Relaxed structures from a DFT study of the reaction P (second layer) + Si (top layer) → P (top layer) + Si (second layer) (direct exchange between the top two layers; the two bonded atoms swap places directly, with no adatom or vacancy to help) on clean Si(001)-2×1, strained by −3.0% in its plane

They can include metastable forms and reference structures, such as a clean host or a free molecule. Learned potentials proposed many of the starting structures, and made any amorphous part.

A slab (H32PSi111, net moment 1 μB), relaxed in r2SCAN+rVV10 with the first 64 atoms held:
144
Lattice="14.9135 0 0 0 14.9135 0 0 0 22.5" pbc="T T F"
H 1.864 0.753 6
H 5.593 0.753 6
H 9.321 0.753 6
H 13.049 0.753 6
H 1.864 2.975 6
H 5.593 2.975 6
H 9.321 2.975 6
H 13.049 2.975 6
H 1.864 4.482 6
H 5.593 4.482 6
H 9.321 4.482 6
H 13.049 4.482 6
H 1.864 6.704 6
H 5.593 6.704 6
H 9.321 6.704 6
H 13.049 6.704 6
H 1.864 8.21 6
H 5.593 8.21 6
H 9.321 8.21 6
H 13.049 8.21 6
H 1.864 10.432 6
H 5.593 10.432 6
H 9.321 10.432 6
H 13.049 10.432 6
H 1.864 11.938 6
H 5.593 11.938 6
H 9.321 11.938 6
H 13.049 11.938 6
H 1.864 14.16 6
H 5.593 14.16 6
H 9.321 14.16 6
H 13.049 14.16 6
Si 1.864 1.864 6.993
Si 5.593 1.864 6.993
Si 9.321 1.864 6.993
Si 13.049 1.864 6.993
Si 1.864 5.593 6.993
Si 5.593 5.593 6.993
Si 9.321 5.593 6.993
Si 13.049 5.593 6.993
Si 1.864 9.321 6.993
Si 5.593 9.321 6.993
Si 9.321 9.321 6.993
Si 13.049 9.321 6.993
Si 1.864 13.049 6.993
Si 5.593 13.049 6.993
Si 9.321 13.049 6.993
Si 13.049 13.049 6.993
Si 0 1.864 8.38
Si 3.728 1.864 8.38
Si 7.457 1.864 8.38
Si 11.185 1.864 8.38
Si 0 5.593 8.38
Si 3.728 5.593 8.38
Si 7.457 5.593 8.38
Si 11.185 5.593 8.38
Si 0 9.321 8.38
Si 3.728 9.321 8.38
Si 7.457 9.321 8.38
Si 11.185 9.321 8.38
Si 0 13.049 8.38
Si 3.728 13.049 8.38
Si 7.457 13.049 8.38
Si 11.185 13.049 8.38
Si 7.391 0 9.768
Si 11.195 0.004 9.77
Si 14.843 0.001 9.77
Si 3.783 3.727 9.765
Si 7.437 3.725 9.753
Si 11.246 3.729 9.771
Si 14.891 3.73 9.767
Si 3.755 7.453 9.77
Si 7.404 7.459 9.763
Si 11.217 7.459 9.765
Si 14.859 7.456 9.772
Si 3.79 11.184 9.769
Si 7.442 11.187 9.766
Si 11.242 11.184 9.775
Si 14.889 11.185 9.769
Si 3.739 14.911 9.766
Si 9.287 0.018 11.071
Si 1.885 3.728 11.064
Si 9.331 3.738 11.058
Si 1.851 7.452 11.069
Si 9.306 7.513 11.053
Si 1.886 11.183 11.062
Si 9.34 11.198 11.075
Si 1.833 14.908 11.064
Si 5.624 3.702 11.227
Si 5.583 7.463 11.246
Si 5.624 11.176 11.241
Si 5.557 14.89 11.241
Si 13.012 0.004 11.252
Si 13.077 3.735 11.251
Si 13.03 7.465 11.252
Si 13.075 11.179 11.255
Si 1.851 1.862 12.421
Si 9.301 1.887 12.442
Si 1.91 5.587 12.435
Si 9.386 5.632 12.366
Si 1.87 9.32 12.427
Si 1.862 13.045 12.431
Si 9.319 13.069 12.429
Si 9.345 9.349 12.455
Si 5.625 5.567 12.643
Si 5.569 1.843 12.661
Si 13.038 1.873 12.685
Si 13.054 5.599 12.68
Si 5.611 9.321 12.681
Si 13.037 9.32 12.698
Si 5.597 13.031 12.682
Si 13.044 13.051 12.677
P 7.622 5.619 13.817
Si 0.082 1.747 13.982
Si 7.495 1.695 13.987
Si 3.625 1.968 13.968
Si 11.078 1.991 13.985
Si 3.696 5.461 14.006
Si 11.079 5.554 13.965
Si 0.112 5.711 13.975
Si 7.553 9.123 13.983
Si 0.093 9.197 13.974
Si 3.652 9.437 13.968
Si 11.083 9.395 14
Si 3.643 12.916 13.981
Si 11.095 12.935 13.979
Si 7.555 13.102 13.978
Si 0.083 13.162 13.98
Si 8.472 3.67 14.622
Si 10.194 -0.001 14.724
Si 1.002 3.726 14.722
Si 2.771 7.451 14.721
Si 8.468 11.104 14.734
Si 0.991 11.18 14.721
Si 2.732 14.896 14.719
Si 10.371 7.459 15.072
Si 3.208 3.706 15.522
Si 10.626 3.784 15.477
Si 7.984 7.301 15.451
Si 0.568 7.454 15.511
Si 3.196 11.173 15.516
Si 10.667 11.177 15.498
Si 0.531 14.91 15.513
Si 7.988 14.869 15.513

A slab (H32PSi111, net moment 1 μB), relaxed in r2SCAN+rVV10 with the first 64 atoms held:
144
Lattice="14.9135 0 0 0 14.9135 0 0 0 22.5" pbc="T T F"
H 1.864 0.753 6
H 5.593 0.753 6
H 9.321 0.753 6
H 13.049 0.753 6
H 1.864 2.975 6
H 5.593 2.975 6
H 9.321 2.975 6
H 13.049 2.975 6
H 1.864 4.482 6
H 5.593 4.482 6
H 9.321 4.482 6
H 13.049 4.482 6
H 1.864 6.704 6
H 5.593 6.704 6
H 9.321 6.704 6
H 13.049 6.704 6
H 1.864 8.21 6
H 5.593 8.21 6
H 9.321 8.21 6
H 13.049 8.21 6
H 1.864 10.432 6
H 5.593 10.432 6
H 9.321 10.432 6
H 13.049 10.432 6
H 1.864 11.938 6
H 5.593 11.938 6
H 9.321 11.938 6
H 13.049 11.938 6
H 1.864 14.16 6
H 5.593 14.16 6
H 9.321 14.16 6
H 13.049 14.16 6
Si 1.864 1.864 6.993
Si 5.593 1.864 6.993
Si 9.321 1.864 6.993
Si 13.049 1.864 6.993
Si 1.864 5.593 6.993
Si 5.593 5.593 6.993
Si 9.321 5.593 6.993
Si 13.049 5.593 6.993
Si 1.864 9.321 6.993
Si 5.593 9.321 6.993
Si 9.321 9.321 6.993
Si 13.049 9.321 6.993
Si 1.864 13.049 6.993
Si 5.593 13.049 6.993
Si 9.321 13.049 6.993
Si 13.049 13.049 6.993
Si 0 1.864 8.38
Si 3.728 1.864 8.38
Si 7.457 1.864 8.38
Si 11.185 1.864 8.38
Si 0 5.593 8.38
Si 3.728 5.593 8.38
Si 7.457 5.593 8.38
Si 11.185 5.593 8.38
Si 0 9.321 8.38
Si 3.728 9.321 8.38
Si 7.457 9.321 8.38
Si 11.185 9.321 8.38
Si 0 13.049 8.38
Si 3.728 13.049 8.38
Si 7.457 13.049 8.38
Si 11.185 13.049 8.38
Si 3.79 0.001 9.771
Si 7.432 -0.001 9.762
Si 11.246 -0.001 9.771
Si 14.89 0.001 9.768
Si 3.743 3.728 9.764
Si 7.398 3.729 9.765
Si 11.22 3.728 9.757
Si 14.851 3.729 9.772
Si 3.79 7.456 9.771
Si 7.433 7.458 9.762
Si 11.246 7.457 9.771
Si 14.89 7.456 9.768
Si 3.751 11.185 9.769
Si 7.397 11.185 9.771
Si 11.201 11.185 9.768
Si 14.852 11.185 9.769
Si 9.312 3.727 11.039
Si 1.885 0 11.063
Si 1.841 3.729 11.067
Si 1.885 7.455 11.063
Si 9.336 7.467 11.057
Si 1.843 11.185 11.063
Si 9.297 11.184 11.071
Si 9.335 14.903 11.056
Si 5.563 3.729 11.236
Si 13.02 11.184 11.246
Si 5.625 0.003 11.25
Si 13.075 0.005 11.255
Si 13.022 3.728 11.255
Si 13.075 7.45 11.255
Si 5.625 7.455 11.25
Si 5.568 11.186 11.252
Si 1.866 1.862 12.428
Si 9.363 1.863 12.387
Si 1.867 5.593 12.432
Si 9.364 5.592 12.385
Si 1.866 9.32 12.424
Si 9.322 9.32 12.434
Si 1.865 13.05 12.428
Si 9.322 13.05 12.43
Si 5.591 1.877 12.676
Si 13.037 1.867 12.693
Si 5.59 5.582 12.677
Si 13.038 5.587 12.694
Si 5.598 9.318 12.682
Si 13.051 9.32 12.677
Si 13.051 13.048 12.678
Si 5.597 13.054 12.684
Si 7.589 1.981 13.91
Si 7.59 5.479 13.907
Si 3.641 1.752 13.981
Si 11.064 1.779 13.973
Si 0.088 1.98 13.978
Si 0.087 5.469 13.983
Si 3.643 5.715 13.986
Si 11.064 5.677 13.971
Si 3.641 9.207 13.975
Si 11.1 9.206 13.981
Si 0.091 9.435 13.975
Si 7.55 9.421 13.989
Si 0.089 12.927 13.98
Si 7.552 12.953 13.986
Si 3.642 13.174 13.98
Si 11.098 13.164 13.977
Si 2.737 3.733 14.728
Si 0.993 7.451 14.722
Si 2.739 11.19 14.721
Si 10.197 11.185 14.724
Si 0.992 14.91 14.721
Si 8.487 0.012 14.752
Si 8.485 7.448 14.752
Si 10.401 3.728 15.055
P 8.084 3.73 15.278
Si 3.195 0.004 15.517
Si 10.688 0.01 15.5
Si 0.536 3.723 15.518
Si 10.687 7.445 15.5
Si 3.196 7.465 15.518
Si 0.537 11.18 15.514
Si 7.994 11.188 15.511

A slab (H32PSi111, net moment 1 μB), relaxed in r2SCAN+rVV10 with the first 64 atoms held:
144
Lattice="14.9135 0 0 0 14.9135 0 0 0 22.5" pbc="T T F"
H 1.864 0.753 6
H 5.593 0.753 6
H 9.321 0.753 6
H 13.049 0.753 6
H 1.864 2.975 6
H 5.593 2.975 6
H 9.321 2.975 6
H 13.049 2.975 6
H 1.864 4.482 6
H 5.593 4.482 6
H 9.321 4.482 6
H 13.049 4.482 6
H 1.864 6.704 6
H 5.593 6.704 6
H 9.321 6.704 6
H 13.049 6.704 6
H 1.864 8.21 6
H 5.593 8.21 6
H 9.321 8.21 6
H 13.049 8.21 6
H 1.864 10.432 6
H 5.593 10.432 6
H 9.321 10.432 6
H 13.049 10.432 6
H 1.864 11.938 6
H 5.593 11.938 6
H 9.321 11.938 6
H 13.049 11.938 6
H 1.864 14.16 6
H 5.593 14.16 6
H 9.321 14.16 6
H 13.049 14.16 6
Si 1.864 1.864 6.993
Si 5.593 1.864 6.993
Si 9.321 1.864 6.993
Si 13.049 1.864 6.993
Si 1.864 5.593 6.993
Si 5.593 5.593 6.993
Si 9.321 5.593 6.993
Si 13.049 5.593 6.993
Si 1.864 9.321 6.993
Si 5.593 9.321 6.993
Si 9.321 9.321 6.993
Si 13.049 9.321 6.993
Si 1.864 13.049 6.993
Si 5.593 13.049 6.993
Si 9.321 13.049 6.993
Si 13.049 13.049 6.993
Si 0 1.864 8.38
Si 3.728 1.864 8.38
Si 7.457 1.864 8.38
Si 11.185 1.864 8.38
Si 0 5.593 8.38
Si 3.728 5.593 8.38
Si 7.457 5.593 8.38
Si 11.185 5.593 8.38
Si 0 9.321 8.38
Si 3.728 9.321 8.38
Si 7.457 9.321 8.38
Si 11.185 9.321 8.38
Si 0 13.049 8.38
Si 3.728 13.049 8.38
Si 7.457 13.049 8.38
Si 11.185 13.049 8.38
Si 3.79 0 9.769
Si 11.243 0.001 9.775
Si 14.889 0 9.769
Si 3.755 3.732 9.77
Si 7.404 3.726 9.763
Si 11.217 3.726 9.765
Si 14.859 3.729 9.772
Si 3.783 7.458 9.764
Si 7.437 7.46 9.753
Si 11.246 7.456 9.771
Si 14.891 7.455 9.767
Si 3.74 11.188 9.766
Si 7.391 11.186 9.769
Si 11.196 11.18 9.771
Si 14.843 11.185 9.77
Si 7.441 14.911 9.766
Si 1.886 0.002 11.061
Si 1.852 3.733 11.068
Si 9.306 3.67 11.053
Si 9.331 7.445 11.058
Si 1.886 7.457 11.064
Si 1.833 11.191 11.064
Si 9.287 11.166 11.071
Si 9.339 14.902 11.074
Si 5.624 0.009 11.241
Si 5.583 3.722 11.246
Si 5.624 7.483 11.227
Si 5.557 11.208 11.242
Si 13.075 0.005 11.255
Si 13.03 3.72 11.253
Si 13.077 7.449 11.251
Si 13.012 11.18 11.252
Si 1.871 1.865 12.426
Si 1.911 5.598 12.435
Si 9.389 5.551 12.366
Si 1.853 9.324 12.421
Si 9.303 9.296 12.442
Si 9.32 13.03 12.427
Si 1.863 13.055 12.431
Si 9.346 1.835 12.457
Si 5.626 5.618 12.645
Si 5.613 1.864 12.681
Si 13.037 1.864 12.699
Si 13.054 5.586 12.681
Si 5.57 9.342 12.66
Si 13.039 9.311 12.684
Si 13.045 13.047 12.678
Si 5.598 13.068 12.683
P 7.625 5.564 13.818
Si 3.653 1.751 13.967
Si 11.083 1.794 14.002
Si 0.094 1.984 13.973
Si 7.554 2.063 13.985
Si 0.113 5.47 13.976
Si 11.079 5.629 13.966
Si 3.697 5.726 14.006
Si 3.627 9.22 13.969
Si 11.08 9.197 13.986
Si 0.083 9.434 13.981
Si 7.496 9.49 13.987
Si 0.084 12.932 13.981
Si 7.558 12.997 13.977
Si 3.643 13.185 13.981
Si 11.095 13.168 13.979
Si 8.477 7.514 14.618
Si 0.993 0.001 14.72
Si 8.472 0.082 14.732
Si 2.771 3.737 14.72
Si 1.005 7.455 14.72
Si 2.734 11.205 14.722
Si 10.196 11.189 14.724
Si 10.377 3.728 15.085
Si 3.197 0.016 15.516
Si 10.671 0.01 15.501
Si 0.568 3.727 15.511
Si 7.986 3.884 15.453
Si 10.629 7.402 15.476
Si 3.21 7.482 15.522
Si 0.533 11.185 15.513
Si 7.991 11.23 15.512

A slab (H32PSi111, net moment 1 μB), relaxed in r2SCAN+rVV10 with the first 64 atoms held:
144
Lattice="14.9135 0 0 0 14.9135 0 0 0 22.5" pbc="T T F"
H 1.864 0.753 6
H 5.593 0.753 6
H 9.321 0.753 6
H 13.049 0.753 6
H 1.864 2.975 6
H 5.593 2.975 6
H 9.321 2.975 6
H 13.049 2.975 6
H 1.864 4.482 6
H 5.593 4.482 6
H 9.321 4.482 6
H 13.049 4.482 6
H 1.864 6.704 6
H 5.593 6.704 6
H 9.321 6.704 6
H 13.049 6.704 6
H 1.864 8.21 6
H 5.593 8.21 6
H 9.321 8.21 6
H 13.049 8.21 6
H 1.864 10.432 6
H 5.593 10.432 6
H 9.321 10.432 6
H 13.049 10.432 6
H 1.864 11.938 6
H 5.593 11.938 6
H 9.321 11.938 6
H 13.049 11.938 6
H 1.864 14.16 6
H 5.593 14.16 6
H 9.321 14.16 6
H 13.049 14.16 6
Si 1.864 1.864 6.993
Si 5.593 1.864 6.993
Si 9.321 1.864 6.993
Si 13.049 1.864 6.993
Si 1.864 5.593 6.993
Si 5.593 5.593 6.993
Si 9.321 5.593 6.993
Si 13.049 5.593 6.993
Si 1.864 9.321 6.993
Si 5.593 9.321 6.993
Si 9.321 9.321 6.993
Si 13.049 9.321 6.993
Si 1.864 13.049 6.993
Si 5.593 13.049 6.993
Si 9.321 13.049 6.993
Si 13.049 13.049 6.993
Si 0 1.864 8.38
Si 3.728 1.864 8.38
Si 7.457 1.864 8.38
Si 11.185 1.864 8.38
Si 0 5.593 8.38
Si 3.728 5.593 8.38
Si 7.457 5.593 8.38
Si 11.185 5.593 8.38
Si 0 9.321 8.38
Si 3.728 9.321 8.38
Si 7.457 9.321 8.38
Si 11.185 9.321 8.38
Si 0 13.049 8.38
Si 3.728 13.049 8.38
Si 7.457 13.049 8.38
Si 11.185 13.049 8.38
Si 3.789 0 9.769
Si 7.439 0 9.768
Si 11.243 0 9.772
Si 14.89 0 9.769
Si 3.755 3.73 9.77
Si 7.396 3.728 9.771
Si 11.203 3.726 9.765
Si 14.854 3.728 9.77
Si 3.787 7.457 9.766
Si 7.428 7.457 9.76
Si 11.252 7.457 9.756
Si 14.899 7.457 9.767
Si 3.756 11.183 9.77
Si 7.397 11.186 9.771
Si 11.204 11.187 9.764
Si 14.855 11.186 9.77
Si 9.347 7.455 11.032
Si 1.885 0.001 11.063
Si 9.342 -0.001 11.072
Si 1.845 3.73 11.062
Si 9.3 3.718 11.066
Si 1.889 7.458 11.069
Si 1.845 11.186 11.063
Si 9.301 11.192 11.065
Si 5.622 0 11.246
Si 13.019 3.723 11.245
Si 5.611 7.457 11.243
Si 13.075 7.457 11.238
Si 13.019 11.191 11.244
Si 13.073 0 11.254
Si 5.571 3.739 11.259
Si 5.572 11.176 11.259
Si 1.861 1.866 12.425
Si 9.315 1.86 12.442
Si 1.866 5.591 12.431
Si 9.289 5.601 12.388
Si 1.867 9.324 12.43
Si 9.289 9.31 12.388
Si 1.862 13.05 12.426
Si 9.316 13.049 12.44
Si 5.589 1.865 12.676
Si 13.04 1.865 12.687
Si 5.604 5.608 12.694
Si 13.061 5.595 12.666
Si 5.604 9.306 12.693
Si 13.061 9.319 12.665
Si 5.59 13.049 12.677
Si 13.04 13.048 12.688
Si 11.077 5.618 13.918
Si 11.076 9.299 13.917
Si 3.636 1.749 13.975
Si 11.089 1.738 14
Si 0.086 1.981 13.977
Si 7.532 1.995 13.99
Si 0.088 5.467 13.982
Si 7.59 5.603 13.957
Si 3.643 5.716 13.984
Si 3.644 9.203 13.984
Si 7.59 9.312 13.957
Si 0.089 9.441 13.98
Si 0.086 12.927 13.979
Si 7.534 12.919 13.987
Si 3.638 13.169 13.978
Si 11.088 13.178 13.999
Si 8.432 0.001 14.745
Si 2.738 3.732 14.722
Si 10.133 3.692 14.74
Si 0.985 7.454 14.721
Si 2.741 11.185 14.726
Si 10.132 11.226 14.74
Si 0.991 14.911 14.719
Si 10.258 7.459 15.088
P 7.968 7.457 15.251
Si 3.193 0.003 15.513
Si 10.639 0.001 15.533
Si 0.533 3.723 15.519
Si 7.934 3.801 15.474
Si 3.182 7.459 15.518
Si 7.933 11.115 15.474
Si 0.535 11.185 15.518
